Relaxed point defects in Y3CaInMgSe8 (Pmc21)

Each is one defect in a periodic cell, named by the atoms that it adds and removes. Nearby atoms may have rearranged, and its site needn't be the most stable one. Unless it was free, the lattice is the bulk crystal's, which may come from another functional.

In in place of one Se atom (Ca4In5Mg4Se31Y12, charge +1), relaxed in r2SCAN+rVV10:
56
Lattice="8.2673 -6.8252 0 8.2673 6.8252 0 0 0 14.1457" pbc="T T T"
Se 12.258 -3.337 0.992
Se 12.371 3.395 1.018
Se 8.283 -3.076 1.237
Se 8.199 3.579 1.174
In 8.311 -5.64 1.294
In 8.724 0.948 1.65
Se 6.151 -0.006 2.312
Se 14.475 0.005 2.344
Se 2.057 -0.042 2.367
In 11.542 -1.244 2.871
Y 4.169 1.703 3.294
Y 12.484 1.862 3.365
Ca 8.26 5.032 3.718
Ca 7.985 -1.714 3.802
Se 10.448 -3.322 4.595
Se 10.401 3.281 4.654
Se 6.06 3.356 4.667
Se 6.059 -3.492 4.76
Mg 4.04 -2.256 5.801
Se 12.371 0.233 5.772
Se 4.078 0.258 5.754
Mg 12.451 -2.28 5.926
Se 8.226 -6.724 5.981
Se 8.264 0.08 6.022
Y 10.321 -5.067 7.002
Y 6.148 1.731 7.004
Y 10.335 1.758 7.046
Y 14.393 1.727 7.089
Se 12.359 3.431 8.123
Se 4.104 3.359 8.16
Se 8.238 -3.617 8.259
Se 8.226 3.192 8.288
In 8.304 5.724 8.314
In 8.239 -1.08 8.393
Se 2.056 0.11 9.376
Se 6.18 0.109 9.42
Se 10.321 0.08 9.424
Se 14.491 0.057 9.418
Y 4.121 -1.713 10.435
Y 12.435 -1.69 10.376
Ca 8.198 -5.049 10.834
Ca 8.266 1.789 10.899
Se 10.463 -3.394 11.566
Se 6.112 3.573 11.734
Se 10.413 3.554 11.73
Se 6.102 -3.261 11.764
Mg 4.175 2.286 12.748
Mg 12.386 2.312 12.801
Se 4.047 -0.196 12.861
Se 12.34 -0.218 12.876
Se 16.517 -0.008 13.113
Se 8.217 0.025 13.175
Y 10.19 -1.796 13.724
Y 6.124 -1.622 14.114
Y 6.192 5.105 14.088
Y 10.286 5.057 14.127

In in place of one Se atom (Ca4In5Mg4Se31Y12, charge +3), relaxed in r2SCAN+rVV10:
56
Lattice="8.2673 -6.8252 0 8.2673 6.8252 0 0 0 14.1457" pbc="T T T"
Y 10.43 -1.505 0.361
Se 12.411 3.322 0.97
Se 12.379 -3.363 1.068
Se 8.332 -3.184 1.131
Se 8.197 3.65 1.139
In 8.309 -5.732 1.363
In 8.17 1.165 1.479
Se 6.111 -0.09 2.334
Se 14.448 -0.036 2.341
Se 2.088 -0.129 2.351
Se 10.233 0.046 2.59
Y 4.07 1.73 3.4
Y 12.434 1.809 3.377
Ca 8.208 -1.826 3.794
Ca 8.239 5.022 3.762
Se 6.079 -3.458 4.686
Se 10.392 -3.502 4.679
Se 6.085 3.293 4.653
Se 10.402 3.307 4.7
Mg 12.389 -2.28 5.729
Mg 4.077 -2.272 5.799
Se 4.136 0.228 5.818
Se 12.426 0.226 5.777
Se 8.252 0.118 5.933
Se 8.302 -6.726 5.951
Y 6.199 -5.065 6.959
Y 10.363 -5.08 7.011
Y 10.377 1.714 6.996
Y 6.163 1.771 7.015
Se 12.37 -3.401 8.11
Se 12.411 3.356 8.115
In 8.113 -1.108 8.165
In 8.424 5.679 8.219
Se 8.3 3.16 8.301
Se 8.283 -3.64 8.384
Se 14.538 0.005 9.275
Se 2.081 0.103 9.436
Se 6.224 0.109 9.449
Se 10.19 -0.118 9.516
Y 12.608 -1.644 10.233
Y 4.157 -1.729 10.331
Ca 8.125 -5.309 10.802
Ca 8.284 1.847 10.888
In 9.184 -2.171 11.38
Se 6.239 -3.268 11.704
Se 6.03 3.526 11.733
Se 10.508 3.509 11.693
Se 12.263 -0.295 12.747
Se 4.118 -0.273 12.809
Mg 12.451 2.255 12.758
Se 8.3 6.765 13.134
Se 8.29 -0.044 13.177
Mg 4.676 2.064 13.22
Y 6.136 -1.774 14.141
Y 14.41 -1.622 14.082
Y 10.374 5.028 14.086

In in place of one Se atom (Ca4In5Mg4Se31Y12, charge +5), loosely relaxed in r2SCAN+rVV10:
56
Lattice="8.2673 -6.8252 0 8.2673 6.8252 0 0 0 14.1457" pbc="T T T"
Y 6.116 -1.798 0.022
Y 10.425 -1.509 0.303
Se 12.398 3.368 1.011
Se 8.333 -3.167 1.086
Se 8.279 3.709 1.086
Se 12.358 -3.269 1.164
In 8.32 -5.708 1.353
In 8.27 1.319 1.739
Se 5.999 0.196 2.065
Se 2.127 -0.057 2.335
Se 14.482 -0.028 2.345
Se 10.285 0.02 2.567
Y 12.527 1.793 3.369
Y 3.996 1.852 3.449
Ca 8.251 -1.88 3.737
Ca 8.267 5.081 3.723
Se 6.13 3.325 4.648
Se 10.471 3.38 4.571
Se 6.152 -3.481 4.704
Se 10.381 -3.429 4.799
Mg 4.158 -2.257 5.758
Mg 12.443 -2.274 5.811
Se 4.181 0.232 5.794
Se 8.293 0.174 5.789
Se 12.37 0.224 5.783
Se 8.302 -6.753 5.945
Y 10.378 1.867 6.823
Y 6.194 1.793 6.935
Y 2.114 1.687 7.028
Y 14.447 1.689 6.97
In 8.302 -1.244 7.851
Se 4.155 3.337 8.141
Se 12.405 3.349 8.081
In 8.373 5.631 8.188
Se 8.315 3.1 8.309
Se 8.26 -3.72 8.37
Se 14.521 -0.06 9.311
Se 6.34 -0.078 9.38
Se 2.068 0.025 9.401
Se 10.065 -0.526 9.738
Y 4.08 -1.761 10.29
Y 12.709 -1.846 10.33
Ca 8.201 -5.383 10.773
Ca 8.284 1.991 10.943
In 7.93 -1.424 11.014
Se 6.302 -3.322 11.696
Se 10.532 3.517 11.72
Se 5.951 3.316 11.945
Se 4.209 -0.259 12.715
Se 12.284 -0.332 12.716
Mg 12.265 2.168 12.921
Se 8.279 6.776 13.138
Se 8.271 -0.004 13.197
Mg 5.143 1.75 13.861
Y 2.165 -1.655 14.062
Y 14.399 -1.634 14.104

In in place of one Se atom (Ca4In5Mg4Se31Y12, charge -1), loosely relaxed in r2SCAN+rVV10:
56
Lattice="8.2673 -6.8252 0 8.2673 6.8252 0 0 0 14.1457" pbc="T T T"
Y 6.227 -1.534 0.069
Se 4.171 -3.359 1.031
Se 12.271 -3.389 0.959
Se 8.191 3.693 1.119
Se 8.375 -2.946 1.173
In 9.045 1.142 1.545
In 8.234 -5.594 2.033
Se 13.916 -0.308 2.418
Se 6.479 0.118 2.377
Se 2.417 -0.321 2.45
In 11.273 -1.371 2.782
Y 4.242 1.583 3.268
Y 12.263 1.787 3.268
Ca 8.235 5.084 3.642
Ca 8.073 -1.857 3.796
Se 5.969 -3.571 4.627
Se 10.454 -3.573 4.657
Se 10.271 3.236 4.702
Se 6.121 3.299 4.698
Mg 3.992 -2.314 5.711
Mg 12.447 -2.348 5.834
Se 4.144 0.186 5.816
Se 12.323 0.182 5.777
Se 8.236 -6.753 5.969
Se 8.279 -0.009 6.036
Y 2.09 1.682 7.041
Y 6.183 1.693 7.001
Y 14.38 1.718 6.996
Y 10.34 1.703 7.065
Se 4.127 3.347 8.127
Se 12.375 3.419 8.084
Se 8.23 -3.694 8.289
Se 8.243 3.172 8.297
In 8.285 5.708 8.303
In 8.244 -1.149 8.409
Se 2.043 0.038 9.42
Se 10.31 0.046 9.438
Se 6.214 0.086 9.44
Se 14.476 0.062 9.373
Y 12.454 -1.715 10.356
Y 4.167 -1.754 10.463
Ca 8.294 1.825 10.905
Ca 8.191 -5.147 10.963
Se 10.463 -3.399 11.512
Se 6.116 3.587 11.722
Se 6.164 -3.227 11.796
Se 10.463 3.553 11.762
Mg 4.165 2.307 12.744
Se 4.131 -0.174 12.828
Se 12.339 -0.177 12.783
Mg 12.454 2.36 12.868
Se 8.271 0.101 13.141
Se 8.228 -6.657 13.422
Y 10.209 -1.782 13.679
Y 2.024 -1.62 14.144
Y 14.442 -1.628 14.093

In in place of one Se atom (Ca4In5Mg4Se31Y12, charge -3, atomic moments summing to 1.1 μB), loosely relaxed in r2SCAN+rVV10:
56
Lattice="8.2673 -6.8252 0 8.2673 6.8252 0 0 0 14.1457" pbc="T T T"
Y 2.083 -1.671 -0.001
Y 14.435 -1.695 0.032
Se 12.402 3.379 0.983
Se 12.399 -3.411 1.099
Se 8.251 -3.044 1.129
In 8.268 1.086 1.247
Se 8.276 3.638 1.265
In 8.267 -5.672 1.61
Se 6.197 -0.067 2.323
Se 10.347 -0.086 2.262
Se 2.202 -0.251 2.451
Se 14.333 -0.232 2.467
Y 12.392 1.704 3.306
Y 4.1 1.672 3.361
Ca 8.279 -1.809 3.711
Ca 8.279 5.056 3.863
Se 6.087 -3.543 4.639
Se 6.152 3.196 4.622
Se 10.439 -3.523 4.706
Se 10.403 3.232 4.675
Mg 12.484 -2.334 5.676
Se 12.372 0.166 5.734
Mg 4.105 -2.38 5.792
Se 4.063 0.149 5.856
Se 8.25 -0.046 6.002
Se 8.391 -6.721 6.061
Y 14.462 1.605 6.984
Y 6.155 1.667 7.006
Y 10.336 1.659 7.045
Y 10.361 -5.032 7.16
Se 12.484 -3.331 8.035
Se 12.379 3.354 8.142
Se 8.212 3.023 8.185
Se 8.139 -3.636 8.269
In 8.236 -1.114 8.406
In 9.079 5.6 8.545
Se 14.686 -0.187 9.197
Se 6.145 0.045 9.435
Se 10.37 -0.009 9.422
Se 2.283 1.03 9.996
Y 3.807 -1.491 10.342
Y 12.658 -1.729 10.401
Ca 8.275 1.755 10.748
Ca 7.739 -5.162 10.882
In 10.208 -3.438 11.42
Se 5.849 -3.161 11.606
Se 10.275 3.617 11.742
Se 6.28 3.537 11.832
Se 12.426 -0.174 12.799
Mg 4.212 2.402 12.843
Mg 12.267 2.359 12.754
Se 4.115 -0.143 12.917
Se 8.285 -0.014 13.023
Se 16.513 0.015 13.275
Y 10.367 -1.813 13.956
Y 6.174 -1.719 14.015

In in place of one Se atom (Ca4In5Mg4Se31Y12, charge +4, atomic moments summing to 0.6 μB), loosely relaxed in r2SCAN+rVV10:
56
Lattice="8.2673 -6.8252 0 8.2673 6.8252 0 0 0 14.1457" pbc="T T T"
Y 10.376 -1.548 0.26
Se 12.345 3.366 1.015
Se 8.277 -3.17 1.109
Se 8.225 3.717 1.128
Se 12.329 -3.274 1.164
In 8.277 -5.716 1.382
In 8.299 1.254 1.506
Se 6.002 0.21 2.022
Se 2.094 -0.061 2.355
Se 14.45 -0.044 2.371
Se 10.277 0.001 2.522
Y 12.466 1.802 3.383
Y 4.011 1.839 3.451
Ca 8.241 -1.853 3.739
Ca 8.267 5.034 3.763
Se 6.118 -3.456 4.686
Se 6.112 3.304 4.697
Se 10.424 3.303 4.684
Se 10.379 -3.434 4.811
Mg 4.104 -2.279 5.777
Mg 12.44 -2.285 5.84
Se 4.188 0.216 5.802
Se 8.304 0.219 5.756
Se 12.429 0.217 5.781
Se 8.324 -6.745 5.957
Y 6.212 -5.099 6.953
Y 2.138 1.676 7.047
Y 6.206 1.749 6.99
Y 10.425 1.756 6.999
In 8.375 -1.181 7.834
Se 12.453 3.366 8.102
Se 4.168 3.321 8.172
In 8.395 5.658 8.222
Se 8.307 3.133 8.309
Se 8.308 -3.667 8.365
Se 14.553 -0.002 9.317
Se 10.268 -0.201 9.439
Se 2.075 0.055 9.443
Se 6.477 -0.172 9.468
Y 4.106 -1.768 10.339
Y 12.686 -1.754 10.294
Ca 8.192 -5.295 10.819
Ca 8.256 1.93 10.911
In 8.275 -1.715 10.964
Se 6.131 -3.396 11.729
Se 10.465 3.535 11.719
Se 5.934 3.349 11.919
Se 12.23 -0.323 12.711
Se 4.14 -0.236 12.733
Mg 12.291 2.207 12.861
Se 8.245 6.797 13.149
Se 8.246 -0.013 13.17
Mg 5.127 1.772 13.834
Y 6.07 -1.81 14.118
Y 2.11 -1.676 14.069
Y 14.364 -1.621 14.095

In in place of one Se atom (Ca4In5Mg4Se31Y12, charge -2, atomic moments summing to 0.5 μB), loosely relaxed in r2SCAN+rVV10:
56
Lattice="8.2673 -6.8252 0 8.2673 6.8252 0 0 0 14.1457" pbc="T T T"
Y 14.446 -1.702 0.01
Se 12.375 3.39 0.993
Se 4.181 3.44 1.115
Se 8.256 -3.168 1.2
In 8.272 1.104 1.255
Se 8.279 3.672 1.279
In 8.258 -5.696 1.358
Se 10.345 -0.125 2.246
Se 6.208 -0.098 2.325
Se 2.051 -0.073 2.401
Se 14.475 -0.068 2.415
Y 12.352 1.736 3.323
Y 4.135 1.706 3.378
Ca 8.283 -1.822 3.763
Ca 8.277 5.07 3.892
Se 6.147 3.229 4.646
Se 6.062 -3.533 4.652
Se 10.459 -3.521 4.716
Se 10.403 3.257 4.69
Mg 12.476 -2.315 5.719
Se 12.382 0.185 5.715
Mg 4.103 -2.354 5.822
Se 4.066 0.175 5.834
Se 8.248 -0.034 6.007
Se 8.391 -6.714 6.062
Y 14.472 1.608 6.984
Y 6.165 1.67 7.025
Y 10.335 1.651 7.061
Y 10.351 -5.038 7.157
Se 12.386 3.341 8.148
Se 4.205 3.466 8.057
Se 8.222 2.995 8.222
Se 8.143 -3.63 8.273
In 8.222 -1.109 8.399
In 9.076 5.585 8.533
Se 14.676 -0.201 9.196
Se 6.138 0.047 9.446
Se 10.36 -0.022 9.431
Se 2.255 1 9.988
Y 3.808 -1.496 10.326
Y 12.651 -1.725 10.382
Ca 7.712 -5.131 10.823
Ca 8.275 1.719 10.781
In 10.231 -3.488 11.448
Se 5.831 -3.168 11.626
Se 6.293 3.553 11.833
Se 10.266 3.623 11.752
Se 12.425 -0.191 12.806
Mg 12.247 2.342 12.757
Se 4.123 -0.162 12.925
Mg 4.257 2.384 12.87
Se 8.289 -0.099 13.067
Se 8.257 6.815 13.155
Y 10.395 -1.863 13.951
Y 6.15 -1.749 14.027
Y 2.084 -1.687 14.131

In in place of one Mg atom (Ca4In5Mg3Se32Y12, charge -1), relaxed in r2SCAN+rVV10:
56
Lattice="8.2673 -6.8252 0 8.2673 6.8252 0 0 0 14.1457" pbc="T T T"
Se 12.403 -3.252 1.087
Se 12.401 3.313 1.079
Se 8.323 -3.179 1.224
Se 8.211 3.641 1.222
In 8.366 -5.721 1.335
In 8.162 1.099 1.329
Se 2.124 -0.14 2.385
Se 6.135 -0.139 2.38
Se 10.265 -0.041 2.384
Se 14.53 -0.041 2.381
Y 12.397 1.682 3.348
Y 4.131 1.757 3.296
Ca 8.257 -1.792 3.785
Ca 8.271 5.031 3.785
Se 6.097 -3.535 4.662
Se 10.42 -3.542 4.684
Se 6.111 3.28 4.684
Se 10.432 3.29 4.666
Mg 4.131 -2.296 5.741
Mg 12.4 -2.323 5.762
Se 4.132 0.219 5.764
Se 12.399 0.188 5.802
Se 8.281 -6.778 6.04
Se 8.25 0.045 6.042
Y 6.178 -5.092 7.008
Y 2.112 1.719 7.039
Y 6.153 1.716 7.042
Y 10.353 1.731 7.01
Se 12.4 -3.41 8.125
Se 12.4 3.393 8.077
Se 8.279 -3.636 8.271
Se 8.253 3.188 8.272
In 8.265 -1.096 8.41
In 8.266 5.728 8.406
Se 2.1 0.042 9.436
Se 6.166 0.046 9.444
Se 10.303 0.147 9.422
Se 14.499 0.15 9.422
Y 12.401 -1.629 10.409
Y 4.13 -1.862 10.466
Ca 8.358 -5.033 10.873
Ca 8.176 1.791 10.874
Se 6.155 -3.39 11.725
Se 10.301 -3.015 11.665
Se 10.381 3.43 11.724
Se 6.245 3.824 11.659
In 4.145 2.233 12.694
Mg 12.402 2.329 12.836
Se 4.133 -0.538 12.885
Se 12.4 -0.155 12.852
Se 0.078 -0.035 13.131
Se 8.188 -0.041 13.125
Y 6.164 -1.852 14.113
Y 10.361 -1.636 14.1
Y 14.443 -1.634 14.099
Y 10.368 4.975 14.112

In in place of one Mg atom (Ca8In9Mg7Se64Y24, charge +1), relaxed in r2SCAN+rVV10:
112
Lattice="-8.2673 -13.6505 0 8.2673 -13.6505 0 -8.2673 0 14.1457" pbc="T T T"
Se -4.133 -17.041 1.036
Se 4.134 -17.04 1.034
Se -4.133 -10.222 1.04
Se 4.135 -10.189 1.071
Se -0.013 -23.635 1.195
Se -0.022 -16.821 1.222
Se 0.014 -9.985 1.196
Se 0.022 -3.17 1.222
In 0.017 -19.357 1.326
In -8.259 -12.524 1.318
In -0.007 -12.524 1.318
In -0.015 -5.707 1.326
Se -2.06 -20.528 2.377
Se 2.069 -20.544 2.372
Se -6.204 -13.71 2.367
Se -2.062 -13.709 2.365
Se 2.069 -13.704 2.356
Se 6.2 -13.704 2.356
Se -2.068 -6.893 2.371
Se 2.061 -6.878 2.38
Y -4.133 -18.698 3.348
Y -4.134 -11.898 3.345
Y -4.133 -5.069 3.346
Y 4.134 -11.94 3.396
Ca 0.005 -22.263 3.795
Ca -8.267 -15.418 3.801
Ca 0 -15.417 3.801
Ca -0.006 -8.613 3.796
Se -2.161 -23.999 4.668
Se -6.112 -17.162 4.673
Se -2.154 -17.162 4.674
Se 2.155 -17.167 4.669
Se -6.11 -10.345 4.676
Se -2.158 -10.345 4.676
Se 2.161 -10.349 4.667
Se -2.155 -3.517 4.67
Mg -4.134 -22.77 5.758
Se -4.133 -20.259 5.762
Mg -4.134 -15.941 5.753
Se -4.133 -13.431 5.779
Se 4.134 -13.445 5.804
Mg -4.134 -9.12 5.758
Se -4.133 -6.609 5.777
Mg -4.134 -2.305 5.764
Se 0.002 -20.409 6.029
Se -8.268 -13.57 6.035
Se 0 -13.57 6.035
Se -0.003 -6.759 6.03
Y -6.164 -18.745 7.015
Y -2.102 -18.744 7.016
Y -10.369 -11.903 7.034
Y -6.163 -11.912 7.025
Y -2.104 -11.912 7.026
Y 2.102 -11.903 7.034
Y -6.164 -5.084 7.019
Y -2.103 -5.084 7.02
Se -4.133 -23.869 8.111
Se -4.134 -17.063 8.099
Se -4.134 -10.225 8.121
Se -4.133 -3.414 8.114
Se -8.262 -17.278 8.275
Se -0.003 -17.278 8.276
Se -8.261 -10.452 8.298
Se -0.004 -10.452 8.298
In -8.244 -21.563 8.378
In -8.268 -14.741 8.379
In 0.001 -14.741 8.379
In -8.291 -7.913 8.377
Se -6.196 -20.373 9.44
Se -2.07 -20.372 9.441
Se -10.341 -13.571 9.427
Se -6.21 -13.552 9.446
Se -2.057 -13.552 9.447
Se 2.074 -13.572 9.426
Se -6.227 -6.731 9.447
Se -2.04 -6.73 9.448
Y -4.133 -15.381 10.35
Y -4.134 -8.481 10.346
Y -4.133 -22.195 10.414
Y -12.401 -15.389 10.413
Ca -8.249 -18.647 10.862
Ca -8.318 -11.886 10.853
Ca 0.053 -11.886 10.853
Ca -8.284 -4.996 10.862
Se -6.115 -23.746 11.747
Se -10.421 -16.93 11.748
Se -6.098 -16.894 11.747
Se -2.17 -16.895 11.747
Se -10.42 -10.096 11.746
Se -6.136 -10.085 11.731
Se -2.132 -10.086 11.729
Se -6.113 -3.279 11.749
Se -4.132 -20.656 12.847
Mg -12.401 -18.147 12.832
Mg -4.134 -18.143 12.825
Se -4.133 -13.853 12.84
Se -12.4 -13.831 12.835
Mg -12.401 -11.319 12.829
In -4.133 -11.311 12.837
Se -4.133 -7.019 12.83
Se -8.25 -20.502 13.105
Se -8.255 -13.691 13.115
Se -0.01 -13.691 13.115
Se -8.281 -6.851 13.105
Y -6.151 -22.185 14.103
Y -10.346 -22.112 14.122
Y -14.42 -15.351 14.094
Y -10.381 -15.351 14.093
Y -6.194 -15.384 14.13
Y -2.072 -15.384 14.13
Y -10.381 -8.535 14.102
Y -6.186 -8.461 14.124

Y in place of one Ca atom (Ca7In8Mg8Se64Y25, charge +1), relaxed in r2SCAN+rVV10:
112
Lattice="-8.2673 -13.6505 0 8.2673 -13.6505 0 -8.2673 0 14.1457" pbc="T T T"
Se -4.127 -17.065 1.044
Se 4.126 -17.065 1.045
Se -4.141 -10.224 1.047
Se 4.14 -10.224 1.047
Se -0.001 -16.83 1.227
Se -0.001 -10.005 1.222
Se -0.001 -3.179 1.22
Se -0.001 -23.648 1.272
In -0.001 -19.36 1.318
In -8.267 -12.561 1.341
In 0 -12.542 1.318
In 0 -5.718 1.32
Se -2.017 -20.595 2.435
Se 2.015 -20.595 2.436
Se -6.199 -13.725 2.388
Se -2.065 -13.723 2.372
Se 2.064 -13.724 2.373
Se 6.199 -13.724 2.386
Se -2.065 -6.898 2.375
Se 2.064 -6.899 2.376
Y -4.121 -11.916 3.326
Y 4.119 -11.916 3.326
Y -4.155 -18.725 3.356
Y -4.114 -5.074 3.356
Y -0.001 -22.274 3.808
Ca -8.269 -15.445 3.805
Ca -0.001 -15.434 3.807
Ca -0.001 -8.613 3.804
Se -2.112 -23.971 4.674
Se -6.112 -17.179 4.683
Se -2.159 -17.183 4.671
Se 2.157 -17.183 4.671
Se -6.157 -10.32 4.674
Se -2.182 -10.346 4.674
Se 2.181 -10.346 4.674
Se -2.158 -3.529 4.683
Mg -4.131 -22.769 5.774
Se -4.133 -20.266 5.778
Mg -4.134 -15.949 5.759
Se -4.149 -13.43 5.768
Se 4.148 -13.43 5.767
Mg -4.139 -9.119 5.774
Se -4.137 -6.616 5.778
Mg -4.136 -2.298 5.759
Se -0.002 -20.456 6.015
Se -8.269 -13.583 6.038
Se -0.002 -13.58 6.035
Se -0.002 -6.764 6.043
Y -6.165 -18.751 7.038
Y -2.119 -18.735 7.028
Y -2.111 -11.92 7.031
Y 2.109 -11.921 7.03
Y -6.151 -5.085 7.027
Y -2.105 -5.1 7.039
Y -10.369 -11.941 7.062
Y -6.167 -11.941 7.061
Se -4.122 -23.886 8.113
Se -4.132 -17.058 8.112
Se -4.147 -10.235 8.113
Se -4.137 -3.408 8.112
Se -8.268 -17.286 8.286
Se 0 -17.299 8.276
Se -8.268 -10.47 8.293
Se 0 -10.463 8.281
In -8.268 -21.575 8.394
In -0.001 -14.753 8.381
In -8.268 -14.75 8.392
In -8.268 -7.939 8.413
Se -6.205 -20.394 9.449
Se -2.064 -20.394 9.43
Se -2.063 -13.574 9.437
Se 2.063 -13.575 9.435
Se -6.204 -6.744 9.429
Se -10.329 -13.57 9.452
Se -6.207 -13.57 9.451
Se -2.063 -6.744 9.451
Y -4.139 -22.21 10.423
Y -12.407 -15.388 10.422
Y -4.129 -15.388 10.422
Y -4.129 -8.56 10.423
Ca -8.268 -18.675 10.87
Ca -8.268 -11.851 10.884
Ca 0 -11.865 10.86
Ca -8.268 -5.028 10.868
Se -6.122 -23.764 11.763
Se -10.426 -16.937 11.751
Se -6.111 -16.936 11.751
Se -2.153 -16.936 11.754
Se -10.432 -10.111 11.754
Se -6.105 -10.11 11.755
Se -2.147 -10.115 11.762
Se -6.116 -3.285 11.754
Mg -12.404 -18.159 12.832
Mg -4.133 -18.159 12.832
Mg -12.404 -11.34 12.84
Mg -4.132 -11.341 12.84
Se -4.139 -20.672 12.864
Se -12.405 -13.852 12.855
Se -4.13 -13.852 12.855
Se -4.128 -7.022 12.864
Se -8.268 -20.525 13.127
Se -8.267 -13.705 13.117
Se 0 -13.687 13.129
Se -8.267 -6.874 13.111
Y -10.379 -22.198 14.098
Y -6.156 -22.197 14.098
Y -14.431 -15.374 14.109
Y -10.374 -15.37 14.101
Y -6.162 -15.37 14.101
Y -2.105 -15.374 14.11
Y -10.366 -8.542 14.107
Y -6.17 -8.542 14.108

Mg in place of one In atom (Ca8In7Mg9Se64Y24, charge -1), relaxed in r2SCAN+rVV10:
112
Lattice="-8.2673 -13.6505 0 8.2673 -13.6505 0 -8.2673 0 14.1457" pbc="T T T"
Se -4.145 -17.039 1.042
Se 4.146 -17.039 1.042
Se -4.124 -10.218 1.05
Se 4.124 -10.218 1.05
Se 0 -23.668 1.188
Se 0 -16.821 1.212
Se 0 -9.992 1.198
Se 0 -3.175 1.196
In 0.001 -19.363 1.308
Mg -8.267 -12.526 1.324
In 0.001 -12.532 1.319
In 0.001 -5.706 1.314
Se -2.073 -20.522 2.368
Se 2.073 -20.522 2.368
Se -6.216 -13.697 2.356
Se -2.06 -13.714 2.37
Se 2.061 -13.715 2.371
Se 6.216 -13.697 2.355
Se -2.058 -6.892 2.373
Se 2.059 -6.893 2.374
Y -4.145 -18.71 3.335
Y -4.197 -11.951 3.325
Y 4.197 -11.95 3.325
Y -4.123 -5.06 3.335
Ca 0 -22.271 3.74
Ca -8.268 -15.377 3.744
Ca 0 -15.426 3.791
Ca 0 -8.631 3.795
Se -2.151 -23.991 4.691
Se -6.128 -17.17 4.677
Se -2.163 -17.165 4.678
Se 2.163 -17.165 4.678
Se -2.172 -10.368 4.659
Se 2.172 -10.368 4.659
Se -6.116 -10.341 4.69
Se -2.139 -3.52 4.677
Mg -4.139 -22.78 5.753
Se -4.135 -20.264 5.769
Mg -4.149 -15.949 5.757
Se -4.134 -13.439 5.795
Se 4.134 -13.439 5.795
Mg -4.128 -9.129 5.753
Se -4.131 -6.613 5.769
Mg -4.118 -2.298 5.757
Se 0 -20.418 6.023
Se -8.268 -13.579 6.04
Se -0.001 -13.583 6.038
Se 0 -6.773 6.037
Y -6.163 -18.743 7.021
Y -2.105 -18.746 7.022
Y -10.374 -11.913 7.035
Y -6.161 -11.913 7.034
Y -2.104 -11.906 7.023
Y 2.104 -11.906 7.022
Y -6.161 -5.096 7.022
Y -2.104 -5.092 7.021
Se -4.137 -23.872 8.115
Se -4.134 -17.06 8.111
Se -4.13 -10.221 8.115
Se -4.132 -3.41 8.111
Se -8.266 -17.283 8.283
Se 0.001 -17.282 8.278
Se -8.266 -10.455 8.297
Se 0.001 -10.469 8.312
In -8.267 -21.579 8.392
In -8.267 -14.741 8.385
In 0.001 -14.74 8.393
In -8.267 -7.913 8.382
Se -6.205 -20.387 9.436
Se -2.06 -20.383 9.441
Se -10.33 -13.568 9.445
Se -6.203 -13.568 9.444
Se -2.068 -13.564 9.435
Se 2.069 -13.564 9.434
Se -6.206 -6.733 9.44
Se -2.061 -6.736 9.437
Y -4.136 -22.198 10.429
Y -12.412 -15.388 10.427
Y -4.122 -15.388 10.428
Y -4.131 -8.547 10.429
Ca -8.267 -18.668 10.867
Ca -8.267 -11.855 10.874
Ca 0.001 -11.887 10.916
Ca -8.267 -5.003 10.877
Se -6.108 -23.752 11.741
Se -10.425 -10.104 11.75
Se -2.159 -10.102 11.741
Se -10.428 -16.936 11.754
Se -6.107 -16.936 11.754
Se -2.157 -16.922 11.766
Se -6.11 -10.104 11.751
Se -6.111 -3.271 11.766
Mg -12.414 -18.152 12.847
Mg -4.121 -18.152 12.848
Se -12.384 -13.831 12.838
Se -4.149 -13.831 12.839
Mg -12.408 -11.32 12.844
Mg -4.126 -11.32 12.845
Se -4.154 -20.667 12.859
Se -4.113 -7.017 12.859
Se -8.267 -20.508 13.099
Se -8.266 -13.701 13.116
Se -8.267 -6.871 13.109
Se 0.001 -13.675 13.152
Y -10.334 -22.215 14.126
Y -6.2 -22.215 14.126
Y -10.382 -15.364 14.109
Y -6.152 -15.365 14.109
Y -14.452 -15.288 14.128
Y -2.082 -15.289 14.128
Y -10.385 -8.53 14.101
Y -6.149 -8.53 14.102
